Relaxed structures from a DFT study of P on O's site in MgO (Fm-3m)

They can include metastable forms and reference structures, such as a clean host or a free molecule. Learned potentials proposed many of the starting structures, and made any amorphous part.

The perfect supercell (80 Mg and 80 O atoms), relaxed in HISS:
160
Lattice="4.2038 8.4076 -8.4076 8.4076 8.4076 4.2038 8.4076 -8.4076 4.2038" pbc="T T T"
Mg 4.204 6.306 -6.306
O 6.306 6.306 -6.306
Mg 6.306 8.408 -6.306
O 8.408 2.102 -4.204
Mg 10.509 2.102 -4.204
O 2.102 4.204 -4.204
Mg 4.204 4.204 -4.204
O 6.306 4.204 -4.204
Mg 8.408 4.204 -4.204
O 10.509 4.204 -4.204
O 4.204 6.306 -4.204
Mg 6.306 6.306 -4.204
O 8.408 6.306 -4.204
Mg 10.509 6.306 -4.204
O 6.306 8.408 -4.204
Mg 8.408 8.408 -4.204
O 10.509 8.408 -4.204
O 8.408 10.509 -4.204
Mg 10.509 10.509 -4.204
O 10.509 12.611 -4.204
Mg 6.306 0 -2.102
O 8.408 0 -2.102
Mg 10.509 0 -2.102
O 12.611 0 -2.102
O 2.102 2.102 -2.102
Mg 4.204 2.102 -2.102
O 6.306 2.102 -2.102
Mg 8.408 2.102 -2.102
O 10.509 2.102 -2.102
Mg 12.611 2.102 -2.102
O 14.713 2.102 -2.102
O 4.204 4.204 -2.102
Mg 6.306 4.204 -2.102
O 8.408 4.204 -2.102
Mg 10.509 4.204 -2.102
O 12.611 4.204 -2.102
Mg 14.713 4.204 -2.102
O 6.306 6.306 -2.102
Mg 8.408 6.306 -2.102
O 10.509 6.306 -2.102
Mg 12.611 6.306 -2.102
O 14.713 6.306 -2.102
Mg 6.306 8.408 -2.102
O 8.408 8.408 -2.102
Mg 10.509 8.408 -2.102
O 12.611 8.408 -2.102
Mg 14.713 8.408 -2.102
Mg 8.408 10.509 -2.102
O 10.509 10.509 -2.102
Mg 12.611 10.509 -2.102
O 14.713 10.509 -2.102
Mg 10.509 12.611 -2.102
O 12.611 12.611 -2.102
Mg 14.713 12.611 -2.102
Mg 6.306 -2.102 0
O 8.408 -2.102 0
Mg 10.509 -2.102 0
Mg 0 0 0
O 2.102 0 0
Mg 4.204 0 0
O 6.306 0 0
Mg 8.408 0 0
O 10.509 0 0
Mg 12.611 0 0
Mg 2.102 2.102 0
O 4.204 2.102 0
Mg 6.306 2.102 0
O 8.408 2.102 0
Mg 10.509 2.102 0
O 12.611 2.102 0
Mg 14.713 2.102 0
Mg 4.204 4.204 0
O 6.306 4.204 0
Mg 8.408 4.204 0
O 10.509 4.204 0
Mg 12.611 4.204 0
O 14.713 4.204 0
Mg 16.815 4.204 0
Mg 6.306 6.306 0
O 8.408 6.306 0
Mg 10.509 6.306 0
O 12.611 6.306 0
Mg 14.713 6.306 0
O 16.815 6.306 0
Mg 18.917 6.306 0
Mg 8.408 8.408 0
O 10.509 8.408 0
Mg 12.611 8.408 0
O 14.713 8.408 0
Mg 16.815 8.408 0
O 18.917 8.408 0
Mg 10.509 10.509 0
O 12.611 10.509 0
Mg 14.713 10.509 0
O 4.204 -4.204 2.102
Mg 6.306 -4.204 2.102
O 8.408 -4.204 2.102
Mg 10.509 -4.204 2.102
Mg 4.204 -2.102 2.102
O 6.306 -2.102 2.102
Mg 8.408 -2.102 2.102
O 10.509 -2.102 2.102
Mg 12.611 -2.102 2.102
O 4.204 0 2.102
Mg 6.306 0 2.102
O 8.408 0 2.102
Mg 10.509 0 2.102
O 12.611 0 2.102
Mg 4.204 2.102 2.102
O 6.306 2.102 2.102
Mg 8.408 2.102 2.102
O 10.509 2.102 2.102
Mg 12.611 2.102 2.102
O 14.713 2.102 2.102
O 4.204 4.204 2.102
Mg 6.306 4.204 2.102
O 8.408 4.204 2.102
Mg 10.509 4.204 2.102
O 12.611 4.204 2.102
Mg 14.713 4.204 2.102
O 16.815 4.204 2.102
O 6.306 6.306 2.102
Mg 8.408 6.306 2.102
O 10.509 6.306 2.102
Mg 12.611 6.306 2.102
O 14.713 6.306 2.102
Mg 16.815 6.306 2.102
O 18.917 6.306 2.102
O 8.408 8.408 2.102
Mg 10.509 8.408 2.102
O 12.611 8.408 2.102
O 8.408 -6.306 4.204
Mg 8.408 -4.204 4.204
O 10.509 -4.204 4.204
O 8.408 -2.102 4.204
Mg 10.509 -2.102 4.204
O 12.611 -2.102 4.204
Mg 8.408 0 4.204
O 10.509 0 4.204
Mg 12.611 0 4.204
O 14.713 0 4.204
O 8.408 2.102 4.204
Mg 10.509 2.102 4.204
O 12.611 2.102 4.204
Mg 14.713 2.102 4.204
O 16.815 2.102 4.204
Mg 8.408 4.204 4.204
O 10.509 4.204 4.204
Mg 12.611 4.204 4.204
O 14.713 4.204 4.204
Mg 16.815 4.204 4.204
O 8.408 6.306 4.204
Mg 10.509 6.306 4.204
O 12.611 6.306 4.204
Mg 12.611 -2.102 6.306
O 12.611 0 6.306
Mg 14.713 0 6.306
Mg 12.611 2.102 6.306
O 14.713 2.102 6.306
Mg 16.815 2.102 6.306

The perfect supercell (80 Mg and 80 O atoms), relaxed in r2SCAN:
160
Lattice="4.2038 8.4076 -8.4076 8.4076 8.4076 4.2038 8.4076 -8.4076 4.2038" pbc="T T T"
Mg 4.204 6.306 -6.306
O 6.306 6.306 -6.306
Mg 6.306 8.408 -6.306
O 8.408 2.102 -4.204
Mg 10.509 2.102 -4.204
O 2.102 4.204 -4.204
Mg 4.204 4.204 -4.204
O 6.306 4.204 -4.204
Mg 8.408 4.204 -4.204
O 10.509 4.204 -4.204
O 4.204 6.306 -4.204
Mg 6.306 6.306 -4.204
O 8.408 6.306 -4.204
Mg 10.509 6.306 -4.204
O 6.306 8.408 -4.204
Mg 8.408 8.408 -4.204
O 10.509 8.408 -4.204
O 8.408 10.509 -4.204
Mg 10.509 10.509 -4.204
O 10.509 12.611 -4.204
Mg 6.306 0 -2.102
O 8.408 0 -2.102
Mg 10.509 0 -2.102
O 12.611 0 -2.102
O 2.102 2.102 -2.102
Mg 4.204 2.102 -2.102
O 6.306 2.102 -2.102
Mg 8.408 2.102 -2.102
O 10.509 2.102 -2.102
Mg 12.611 2.102 -2.102
O 14.713 2.102 -2.102
O 4.204 4.204 -2.102
Mg 6.306 4.204 -2.102
O 8.408 4.204 -2.102
Mg 10.509 4.204 -2.102
O 12.611 4.204 -2.102
Mg 14.713 4.204 -2.102
O 6.306 6.306 -2.102
Mg 8.408 6.306 -2.102
O 10.509 6.306 -2.102
Mg 12.611 6.306 -2.102
O 14.713 6.306 -2.102
Mg 6.306 8.408 -2.102
O 8.408 8.408 -2.102
Mg 10.509 8.408 -2.102
O 12.611 8.408 -2.102
Mg 14.713 8.408 -2.102
Mg 8.408 10.509 -2.102
O 10.509 10.509 -2.102
Mg 12.611 10.509 -2.102
O 14.713 10.509 -2.102
Mg 10.509 12.611 -2.102
O 12.611 12.611 -2.102
Mg 14.713 12.611 -2.102
Mg 6.306 -2.102 0
O 8.408 -2.102 0
Mg 10.509 -2.102 0
Mg 0 0 0
O 2.102 0 0
Mg 4.204 0 0
O 6.306 0 0
Mg 8.408 0 0
O 10.509 0 0
Mg 12.611 0 0
Mg 2.102 2.102 0
O 4.204 2.102 0
Mg 6.306 2.102 0
O 8.408 2.102 0
Mg 10.509 2.102 0
O 12.611 2.102 0
Mg 14.713 2.102 0
Mg 4.204 4.204 0
O 6.306 4.204 0
Mg 8.408 4.204 0
O 10.509 4.204 0
Mg 12.611 4.204 0
O 14.713 4.204 0
Mg 16.815 4.204 0
Mg 6.306 6.306 0
O 8.408 6.306 0
Mg 10.509 6.306 0
O 12.611 6.306 0
Mg 14.713 6.306 0
O 16.815 6.306 0
Mg 18.917 6.306 0
Mg 8.408 8.408 0
O 10.509 8.408 0
Mg 12.611 8.408 0
O 14.713 8.408 0
Mg 16.815 8.408 0
O 18.917 8.408 0
Mg 10.509 10.509 0
O 12.611 10.509 0
Mg 14.713 10.509 0
O 4.204 -4.204 2.102
Mg 6.306 -4.204 2.102
O 8.408 -4.204 2.102
Mg 10.509 -4.204 2.102
Mg 4.204 -2.102 2.102
O 6.306 -2.102 2.102
Mg 8.408 -2.102 2.102
O 10.509 -2.102 2.102
Mg 12.611 -2.102 2.102
O 4.204 0 2.102
Mg 6.306 0 2.102
O 8.408 0 2.102
Mg 10.509 0 2.102
O 12.611 0 2.102
Mg 4.204 2.102 2.102
O 6.306 2.102 2.102
Mg 8.408 2.102 2.102
O 10.509 2.102 2.102
Mg 12.611 2.102 2.102
O 14.713 2.102 2.102
O 4.204 4.204 2.102
Mg 6.306 4.204 2.102
O 8.408 4.204 2.102
Mg 10.509 4.204 2.102
O 12.611 4.204 2.102
Mg 14.713 4.204 2.102
O 16.815 4.204 2.102
O 6.306 6.306 2.102
Mg 8.408 6.306 2.102
O 10.509 6.306 2.102
Mg 12.611 6.306 2.102
O 14.713 6.306 2.102
Mg 16.815 6.306 2.102
O 18.917 6.306 2.102
O 8.408 8.408 2.102
Mg 10.509 8.408 2.102
O 12.611 8.408 2.102
O 8.408 -6.306 4.204
Mg 8.408 -4.204 4.204
O 10.509 -4.204 4.204
O 8.408 -2.102 4.204
Mg 10.509 -2.102 4.204
O 12.611 -2.102 4.204
Mg 8.408 0 4.204
O 10.509 0 4.204
Mg 12.611 0 4.204
O 14.713 0 4.204
O 8.408 2.102 4.204
Mg 10.509 2.102 4.204
O 12.611 2.102 4.204
Mg 14.713 2.102 4.204
O 16.815 2.102 4.204
Mg 8.408 4.204 4.204
O 10.509 4.204 4.204
Mg 12.611 4.204 4.204
O 14.713 4.204 4.204
Mg 16.815 4.204 4.204
O 8.408 6.306 4.204
Mg 10.509 6.306 4.204
O 12.611 6.306 4.204
Mg 12.611 -2.102 6.306
O 12.611 0 6.306
Mg 14.713 0 6.306
Mg 12.611 2.102 6.306
O 14.713 2.102 6.306
Mg 16.815 2.102 6.306

The perfect supercell (39 Mg and 39 O atoms), relaxed in HSE06:
78
Lattice="-6.3057 4.2038 -6.3057 4.2038 6.3057 -6.3057 6.3057 -4.2038 -6.3057" pbc="T T T"
Mg 2.102 4.204 -14.713
O 4.204 4.204 -14.713
Mg 6.306 4.204 -14.713
O 2.102 6.306 -14.713
O 0 2.102 -12.611
Mg 2.102 2.102 -12.611
O 4.204 2.102 -12.611
Mg 6.306 2.102 -12.611
O 8.408 2.102 -12.611
Mg 0 4.204 -12.611
O 2.102 4.204 -12.611
Mg 4.204 4.204 -12.611
O 6.306 4.204 -12.611
O 0 6.306 -12.611
Mg 2.102 6.306 -12.611
Mg 0 8.408 -12.611
O 0 0 -10.509
Mg 2.102 0 -10.509
O 4.204 0 -10.509
Mg 6.306 0 -10.509
O 8.408 0 -10.509
O -2.102 2.102 -10.509
Mg 0 2.102 -10.509
O 2.102 2.102 -10.509
Mg 4.204 2.102 -10.509
O 6.306 2.102 -10.509
Mg 8.408 2.102 -10.509
Mg -2.102 4.204 -10.509
O 0 4.204 -10.509
Mg 2.102 4.204 -10.509
O 4.204 4.204 -10.509
Mg 6.306 4.204 -10.509
O -2.102 6.306 -10.509
Mg 0 6.306 -10.509
O 2.102 6.306 -10.509
Mg -2.102 8.408 -10.509
O 0 8.408 -10.509
O 4.204 -2.102 -8.408
Mg 6.306 -2.102 -8.408
Mg 0 0 -8.408
O 2.102 0 -8.408
Mg 4.204 0 -8.408
O 6.306 0 -8.408
Mg -2.102 2.102 -8.408
O 0 2.102 -8.408
Mg 2.102 2.102 -8.408
O 4.204 2.102 -8.408
Mg 6.306 2.102 -8.408
Mg -4.204 4.204 -8.408
O -2.102 4.204 -8.408
Mg 0 4.204 -8.408
O 2.102 4.204 -8.408
Mg 4.204 4.204 -8.408
O 6.306 4.204 -8.408
O -4.204 6.306 -8.408
Mg -2.102 6.306 -8.408
O 0 6.306 -8.408
Mg 2.102 6.306 -8.408
Mg 4.204 -2.102 -6.306
O 0 0 -6.306
Mg 2.102 0 -6.306
O 4.204 0 -6.306
O -2.102 2.102 -6.306
Mg 0 2.102 -6.306
O 2.102 2.102 -6.306
Mg 4.204 2.102 -6.306
O -4.204 4.204 -6.306
Mg -2.102 4.204 -6.306
O 0 4.204 -6.306
Mg 2.102 4.204 -6.306
O 4.204 4.204 -6.306
Mg 0 0 -4.204
O 2.102 0 -4.204
Mg -2.102 2.102 -4.204
O 0 2.102 -4.204
Mg 2.102 2.102 -4.204
O 0 0 -2.102
Mg 0 0 0

The perfect supercell (175 Mg and 175 O atoms), relaxed in HSE06:
350
Lattice="-14.7133 -6.3057 0 0 -6.3057 14.7133 2.1019 10.5095 12.6114" pbc="T T T"
Mg 0 0 0
Mg -12.611 -6.306 2.102
O -12.611 -4.204 2.102
Mg -10.509 -4.204 2.102
O -8.408 -4.204 2.102
Mg -8.408 -2.102 2.102
O -6.306 -2.102 2.102
Mg -4.204 -2.102 2.102
Mg -2.102 0 2.102
O 0 0 2.102
O -12.611 -6.306 4.204
Mg -10.509 -6.306 4.204
Mg -12.611 -4.204 4.204
O -10.509 -4.204 4.204
Mg -8.408 -4.204 4.204
O -6.306 -4.204 4.204
Mg -10.509 -2.102 4.204
O -8.408 -2.102 4.204
Mg -6.306 -2.102 4.204
O -4.204 -2.102 4.204
Mg -2.102 -2.102 4.204
O -6.306 0 4.204
Mg -4.204 0 4.204
O -2.102 0 4.204
Mg 0 0 4.204
Mg -2.102 2.102 4.204
O 0 2.102 4.204
Mg -12.611 -6.306 6.306
O -10.509 -6.306 6.306
Mg -8.408 -6.306 6.306
O -12.611 -4.204 6.306
Mg -10.509 -4.204 6.306
O -8.408 -4.204 6.306
Mg -6.306 -4.204 6.306
O -4.204 -4.204 6.306
Mg -12.611 -2.102 6.306
O -10.509 -2.102 6.306
Mg -8.408 -2.102 6.306
O -6.306 -2.102 6.306
Mg -4.204 -2.102 6.306
O -2.102 -2.102 6.306
Mg 0 -2.102 6.306
Mg -10.509 0 6.306
O -8.408 0 6.306
Mg -6.306 0 6.306
O -4.204 0 6.306
Mg -2.102 0 6.306
O 0 0 6.306
O -6.306 2.102 6.306
Mg -4.204 2.102 6.306
O -2.102 2.102 6.306
Mg 0 2.102 6.306
O 0 4.204 6.306
Mg -12.611 -8.408 8.408
O -12.611 -6.306 8.408
Mg -10.509 -6.306 8.408
O -8.408 -6.306 8.408
Mg -6.306 -6.306 8.408
Mg -12.611 -4.204 8.408
O -10.509 -4.204 8.408
Mg -8.408 -4.204 8.408
O -6.306 -4.204 8.408
Mg -4.204 -4.204 8.408
O -2.102 -4.204 8.408
O -12.611 -2.102 8.408
Mg -10.509 -2.102 8.408
O -8.408 -2.102 8.408
Mg -6.306 -2.102 8.408
O -4.204 -2.102 8.408
Mg -2.102 -2.102 8.408
O 0 -2.102 8.408
Mg -12.611 0 8.408
O -10.509 0 8.408
Mg -8.408 0 8.408
O -6.306 0 8.408
Mg -4.204 0 8.408
O -2.102 0 8.408
Mg 0 0 8.408
O -8.408 2.102 8.408
Mg -6.306 2.102 8.408
O -4.204 2.102 8.408
Mg -2.102 2.102 8.408
O 0 2.102 8.408
Mg -4.204 4.204 8.408
O -2.102 4.204 8.408
Mg 0 4.204 8.408
O 0 6.306 8.408
O -12.611 -8.408 10.509
Mg -10.509 -8.408 10.509
Mg -12.611 -6.306 10.509
O -10.509 -6.306 10.509
Mg -8.408 -6.306 10.509
O -6.306 -6.306 10.509
Mg -4.204 -6.306 10.509
O -12.611 -4.204 10.509
Mg -10.509 -4.204 10.509
O -8.408 -4.204 10.509
Mg -6.306 -4.204 10.509
O -4.204 -4.204 10.509
Mg -2.102 -4.204 10.509
O 0 -4.204 10.509
Mg -12.611 -2.102 10.509
O -10.509 -2.102 10.509
Mg -8.408 -2.102 10.509
O -6.306 -2.102 10.509
Mg -4.204 -2.102 10.509
O -2.102 -2.102 10.509
Mg 0 -2.102 10.509
O -12.611 0 10.509
Mg -10.509 0 10.509
O -8.408 0 10.509
Mg -6.306 0 10.509
O -4.204 0 10.509
Mg -2.102 0 10.509
O 0 0 10.509
Mg -12.611 2.102 10.509
O -10.509 2.102 10.509
Mg -8.408 2.102 10.509
O -6.306 2.102 10.509
Mg -4.204 2.102 10.509
O -2.102 2.102 10.509
Mg 0 2.102 10.509
O -8.408 4.204 10.509
Mg -6.306 4.204 10.509
O -4.204 4.204 10.509
Mg -2.102 4.204 10.509
O 0 4.204 10.509
O -2.102 6.306 10.509
Mg 0 6.306 10.509
O -12.611 -10.509 12.611
Mg -12.611 -8.408 12.611
O -10.509 -8.408 12.611
Mg -8.408 -8.408 12.611
O -12.611 -6.306 12.611
Mg -10.509 -6.306 12.611
O -8.408 -6.306 12.611
Mg -6.306 -6.306 12.611
O -4.204 -6.306 12.611
Mg -2.102 -6.306 12.611
Mg -12.611 -4.204 12.611
O -10.509 -4.204 12.611
Mg -8.408 -4.204 12.611
O -6.306 -4.204 12.611
Mg -4.204 -4.204 12.611
O -2.102 -4.204 12.611
Mg 0 -4.204 12.611
O -12.611 -2.102 12.611
Mg -10.509 -2.102 12.611
O -8.408 -2.102 12.611
Mg -6.306 -2.102 12.611
O -4.204 -2.102 12.611
Mg -2.102 -2.102 12.611
O 0 -2.102 12.611
Mg -12.611 0 12.611
O -10.509 0 12.611
Mg -8.408 0 12.611
O -6.306 0 12.611
Mg -4.204 0 12.611
O -2.102 0 12.611
Mg 0 0 12.611
O -12.611 2.102 12.611
Mg -10.509 2.102 12.611
O -8.408 2.102 12.611
Mg -6.306 2.102 12.611
O -4.204 2.102 12.611
Mg -2.102 2.102 12.611
O 0 2.102 12.611
O -10.509 4.204 12.611
Mg -8.408 4.204 12.611
O -6.306 4.204 12.611
Mg -4.204 4.204 12.611
O -2.102 4.204 12.611
Mg 0 4.204 12.611
Mg -6.306 6.306 12.611
O -4.204 6.306 12.611
Mg -2.102 6.306 12.611
O 0 6.306 12.611
O -2.102 8.408 12.611
Mg 0 8.408 12.611
Mg -12.611 -10.509 14.713
O -10.509 -10.509 14.713
O -12.611 -8.408 14.713
Mg -10.509 -8.408 14.713
O -8.408 -8.408 14.713
Mg -6.306 -8.408 14.713
Mg -12.611 -6.306 14.713
O -10.509 -6.306 14.713
Mg -8.408 -6.306 14.713
O -6.306 -6.306 14.713
Mg -4.204 -6.306 14.713
O -2.102 -6.306 14.713
O -12.611 -4.204 14.713
Mg -10.509 -4.204 14.713
O -8.408 -4.204 14.713
Mg -6.306 -4.204 14.713
O -4.204 -4.204 14.713
Mg -2.102 -4.204 14.713
O 0 -4.204 14.713
Mg -12.611 -2.102 14.713
O -10.509 -2.102 14.713
Mg -8.408 -2.102 14.713
O -6.306 -2.102 14.713
Mg -4.204 -2.102 14.713
O -2.102 -2.102 14.713
Mg 0 -2.102 14.713
O -12.611 0 14.713
Mg -10.509 0 14.713
O -8.408 0 14.713
Mg -6.306 0 14.713
O -4.204 0 14.713
Mg -2.102 0 14.713
O 0 0 14.713
Mg -12.611 2.102 14.713
O -10.509 2.102 14.713
Mg -8.408 2.102 14.713
O -6.306 2.102 14.713
Mg -4.204 2.102 14.713
O -2.102 2.102 14.713
Mg 0 2.102 14.713
O -8.408 4.204 14.713
Mg -6.306 4.204 14.713
O -4.204 4.204 14.713
Mg -2.102 4.204 14.713
O 0 4.204 14.713
Mg -4.204 6.306 14.713
O -2.102 6.306 14.713
Mg 0 6.306 14.713
O 0 8.408 14.713
Mg -12.611 -8.408 16.815
O -10.509 -8.408 16.815
O -12.611 -6.306 16.815
Mg -10.509 -6.306 16.815
O -8.408 -6.306 16.815
Mg -6.306 -6.306 16.815
O -4.204 -6.306 16.815
Mg -12.611 -4.204 16.815
O -10.509 -4.204 16.815
Mg -8.408 -4.204 16.815
O -6.306 -4.204 16.815
Mg -4.204 -4.204 16.815
O -2.102 -4.204 16.815
Mg 0 -4.204 16.815
O -12.611 -2.102 16.815
Mg -10.509 -2.102 16.815
O -8.408 -2.102 16.815
Mg -6.306 -2.102 16.815
O -4.204 -2.102 16.815
Mg -2.102 -2.102 16.815
O 0 -2.102 16.815
Mg -12.611 0 16.815
O -10.509 0 16.815
Mg -8.408 0 16.815
O -6.306 0 16.815
Mg -4.204 0 16.815
O -2.102 0 16.815
Mg 0 0 16.815
O -12.611 2.102 16.815
Mg -10.509 2.102 16.815
O -8.408 2.102 16.815
Mg -6.306 2.102 16.815
O -4.204 2.102 16.815
Mg -2.102 2.102 16.815
O 0 2.102 16.815
O -6.306 4.204 16.815
Mg -4.204 4.204 16.815
O -2.102 4.204 16.815
Mg 0 4.204 16.815
Mg -2.102 6.306 16.815
O 0 6.306 16.815
O -12.611 -8.408 18.917
Mg -12.611 -6.306 18.917
O -10.509 -6.306 18.917
Mg -8.408 -6.306 18.917
O -12.611 -4.204 18.917
Mg -10.509 -4.204 18.917
O -8.408 -4.204 18.917
Mg -6.306 -4.204 18.917
O -4.204 -4.204 18.917
Mg -12.611 -2.102 18.917
O -10.509 -2.102 18.917
Mg -8.408 -2.102 18.917
O -6.306 -2.102 18.917
Mg -4.204 -2.102 18.917
O -2.102 -2.102 18.917
Mg 0 -2.102 18.917
O -12.611 0 18.917
Mg -10.509 0 18.917
O -8.408 0 18.917
Mg -6.306 0 18.917
O -4.204 0 18.917
Mg -2.102 0 18.917
O 0 0 18.917
O -10.509 2.102 18.917
Mg -8.408 2.102 18.917
O -6.306 2.102 18.917
Mg -4.204 2.102 18.917
O -2.102 2.102 18.917
Mg 0 2.102 18.917
O -4.204 4.204 18.917
Mg -2.102 4.204 18.917
O 0 4.204 18.917
Mg 0 6.306 18.917
O -12.611 -6.306 21.019
Mg -12.611 -4.204 21.019
O -10.509 -4.204 21.019
Mg -8.408 -4.204 21.019
O -12.611 -2.102 21.019
Mg -10.509 -2.102 21.019
O -8.408 -2.102 21.019
Mg -6.306 -2.102 21.019
O -4.204 -2.102 21.019
Mg -2.102 -2.102 21.019
Mg -12.611 0 21.019
O -10.509 0 21.019
Mg -8.408 0 21.019
O -6.306 0 21.019
Mg -4.204 0 21.019
O -2.102 0 21.019
Mg 0 0 21.019
O -8.408 2.102 21.019
Mg -6.306 2.102 21.019
O -4.204 2.102 21.019
Mg -2.102 2.102 21.019
O 0 2.102 21.019
O -2.102 4.204 21.019
Mg 0 4.204 21.019
O -12.611 -4.204 23.121
Mg -10.509 -4.204 23.121
Mg -12.611 -2.102 23.121
O -10.509 -2.102 23.121
Mg -8.408 -2.102 23.121
O -6.306 -2.102 23.121
Mg -10.509 0 23.121
O -8.408 0 23.121
Mg -6.306 0 23.121
O -4.204 0 23.121
Mg -2.102 0 23.121
O -6.306 2.102 23.121
Mg -4.204 2.102 23.121
O -2.102 2.102 23.121
Mg 0 2.102 23.121
O 0 4.204 23.121
O -12.611 -2.102 25.223
Mg -10.509 -2.102 25.223
Mg -8.408 0 25.223
O -6.306 0 25.223
Mg -4.204 0 25.223
O -4.204 2.102 25.223
Mg -2.102 2.102 25.223
O 0 2.102 25.223

A periodic cell (80 Mg, 79 O and 1 P atoms, charge +3), relaxed in HSE06:
160
Lattice="4.2038 8.4076 -8.4076 8.4076 8.4076 4.2038 8.4076 -8.4076 4.2038" pbc="T T T"
Mg 4.238 8.427 -8.354
Mg 4.204 6.302 -6.316
O 6.312 6.293 -6.324
Mg 6.316 8.411 -6.313
Mg 8.405 10.474 -6.285
O 6.319 4.163 -4.273
Mg 8.431 4.198 -4.253
O 4.174 6.31 -4.264
Mg 6.308 6.285 -4.299
O 6.307 8.416 -4.251
O 8.424 2.092 -4.218
O 12.594 2.111 -4.185
O 2.12 4.214 -4.193
Mg 4.215 4.207 -4.247
O 10.497 4.212 -4.191
Mg 12.58 4.207 -4.186
O 8.416 6.304 -4.229
Mg 10.502 6.31 -4.205
O 12.574 6.304 -4.191
Mg 8.419 8.406 -4.234
O 10.49 8.405 -4.183
Mg 12.579 8.41 -4.202
O 8.405 10.504 -4.195
Mg 10.504 10.504 -4.201
O 12.595 10.513 -4.208
O 10.509 12.645 -4.245
Mg 12.608 12.595 -4.196
O 12.617 14.715 -4.174
Mg 10.51 2.148 -4.144
Mg 6.392 4.021 -2.303
O 6.301 6.284 -2.315
Mg 6.308 8.374 -2.27
Mg 8.386 6.308 -2.182
O 8.413 -0.012 -2.108
Mg 10.508 0.009 -2.082
O 12.613 0.01 -2.1
O 2.133 2.135 -2.098
Mg 4.222 2.082 -2.098
O 6.319 2.054 -2.138
Mg 8.427 2.062 -2.098
O 10.503 2.116 -2.078
Mg 12.604 2.116 -2.087
O 14.713 2.114 -2.099
O 8.392 4.22 -2.084
Mg 10.494 4.219 -2.076
O 12.585 4.212 -2.077
Mg 14.665 4.202 -2.074
O 10.459 6.319 -2.051
Mg 12.593 6.308 -2.089
O 14.682 6.304 -2.096
Mg 16.729 6.306 -2.127
Mg 10.522 8.411 -2.103
O 12.598 8.409 -2.095
Mg 14.674 8.398 -2.108
Mg 8.406 10.519 -2.108
O 10.499 10.51 -2.093
Mg 12.608 10.506 -2.113
O 14.726 10.482 -2.131
Mg 10.507 12.608 -2.109
O 12.607 12.601 -2.118
Mg 14.721 12.59 -2.134
O 4.296 4.298 -2.018
O 8.361 8.39 -2.023
Mg 5.598 5.623 -0.711
Mg 10.458 -2.098 -0.05
Mg 12.602 0.023 -0.052
O 16.85 6.312 -0.05
Mg 14.727 10.463 -0.056
Mg 6.308 -2.094 -0.007
O 8.397 -2.1 -0.015
O 2.116 -0.007 0.019
Mg 4.214 -0.015 0.008
O 6.305 -0.011 -0.006
Mg 8.397 -0.009 -0.003
O 10.515 0 0.008
Mg 6.3 2.038 -0.004
Mg 2.063 2.069 0.016
O 4.178 2.059 0.005
O 8.411 2.08 0.004
Mg 10.506 2.101 0.011
O 12.612 2.102 0.016
Mg 14.716 2.111 -0.014
O 6.305 4.049 0.001
Mg 8.384 4.128 0.014
O 10.468 4.24 0.02
Mg 12.61 4.2 0.015
O 14.72 4.197 0.006
Mg 16.821 4.207 -0.009
Mg 10.598 6.32 0.026
O 12.623 6.304 0.009
Mg 14.709 6.302 -0.004
O 10.568 8.428 0.02
Mg 12.636 8.414 0.005
O 14.731 8.395 -0.028
Mg 16.812 8.4 0.01
O 12.633 10.531 0.008
Mg 10.57 10.562 0.005
Mg 4.006 4.025 0.085
Mg 18.926 6.315 0.079
O 18.928 8.418 0.053
Mg 8.633 8.589 0.055
O 8.335 6.472 0.166
P 6.793 7.045 0.485
Mg 12.408 -2.029 1.898
O 6.472 6.471 2.026
Mg 6.311 -4.175 2.106
O 8.399 -4.194 2.104
Mg 10.479 -4.192 2.106
Mg 4.22 -2.104 2.088
O 6.303 -2.101 2.1
Mg 8.375 -2.097 2.091
O 10.446 -2.095 2.067
O 4.208 -0.007 2.102
Mg 6.302 -0.01 2.102
O 8.386 -0.001 2.103
Mg 10.444 0.017 2.088
O 12.649 -0.031 2.136
O 6.298 2.082 2.111
Mg 8.397 2.085 2.108
O 10.512 2.094 2.108
Mg 12.622 2.089 2.109
Mg 6.312 4.128 2.081
O 4.217 4.223 2.088
O 8.398 4.234 2.095
Mg 10.528 4.185 2.107
O 12.624 4.187 2.106
Mg 14.72 4.22 2.089
O 16.817 4.202 2.095
O 10.549 6.309 2.114
Mg 12.638 6.304 2.111
O 14.724 6.304 2.083
Mg 16.805 6.305 2.093
O 18.907 6.302 2.099
Mg 10.571 8.432 2.147
O 12.63 8.407 2.103
Mg 14.721 8.389 2.093
O 14.722 2.039 2.151
O 8.49 8.458 2.177
Mg 8.577 6.304 2.266
O 10.444 -4.233 4.213
Mg 10.408 -2.121 4.197
O 12.397 -2.125 4.193
O 10.454 0.001 4.196
Mg 12.44 -0.037 4.198
O 12.667 2.033 4.2
Mg 10.487 2.101 4.196
O 16.811 2.131 4.222
Mg 14.729 2.25 4.21
O 10.518 4.19 4.192
Mg 12.615 4.215 4.195
O 14.718 4.231 4.193
Mg 16.825 4.233 4.201
Mg 10.555 6.301 4.237
O 12.623 6.301 4.201
O 12.689 -0.024 6.251
Mg 12.615 2.1 6.286
O 14.733 2.125 6.29
Mg 16.848 2.151 6.342
O 12.624 4.189 6.28
Mg 14.768 0.178 6.527
